YRu2P2 (P4/nmm)

YRu2P2 was built from YIr2P2 (P4/nmm; itself a constructed crystal) by replacing Ir by Rh, then replacing Rh by Ru.

Method
We optimised the atoms and lattice with plane-wave r2SCAN in VASP, keeping the symmetry. We then ran the hybrid HSE06 (VASP) on the result. For comparison we relaxed it with the machine-learned potential PET-OMat-S.

Computing times, on virtual CPUs of a shared Intel Xeon server
Method | k-points | One run
r2SCAN (VASP) | 8×8×3 | not given
r2SCAN (GPAW) | 8×8×3 | 6.8 min on 4 CPUs
OFR2 (VASP) | 8×8×3 | not given
HSE06 (VASP) | 8×8×4 | not given
PET-OMat-S | n/a | under 1 s on 1 CPU
One run is the wall time to compute the 10-atom cell from scratch, at fixed geometry with those k-points, plus any analysis of its bands, orbitals and charges, which differs between methods. HSE06 (VASP) takes its exact exchange from every second k-point along each axis.

The formation energy's elemental references include orthorhombic P. HSE06 tends to make a metal's bands too wide and its moments too large, so a GGA is often nearer to measurement. The density of states is a broadened average over interpolated bands, and can be 20% or more from the value at the Fermi level itself.

Structure
The crystal is tetragonal (P4/nmm). Its primitive cell in fractional coordinates:
a, b, c = 4.138, 4.138, 9.233 Å; α, β, γ = 90°, 90°, 90°
P 0 0 0.5
P 0.5 0.5 0.5
P 0.5 0 0.8722
P 0 0.5 0.1278
Y 0.5 0 0.2619
Y 0 0.5 0.7381
Ru 0 0 0
Ru 0.5 0.5 0
Ru 0.5 0 0.6188
Ru 0 0.5 0.3812

Properties
Property | Method and value
Formation energy (eV/atom) | r2SCAN gives −1.045, PET-OMat-S gives −0.952
Volume per atom (Å³) | r2SCAN gives 15.81, PET-OMat-S gives 16.02
Bulk modulus (GPa) | PET-OMat-S gives 169
Density of states at E_F (states/eV per atom) | r2SCAN gives 0.50, HSE06 gives 0.37

It has no band gap in r2SCAN. It has none in HSE06 either.

Stability
At 0 K, PET-OMat-S finds no imaginary vibration in a supercell of 40 atoms.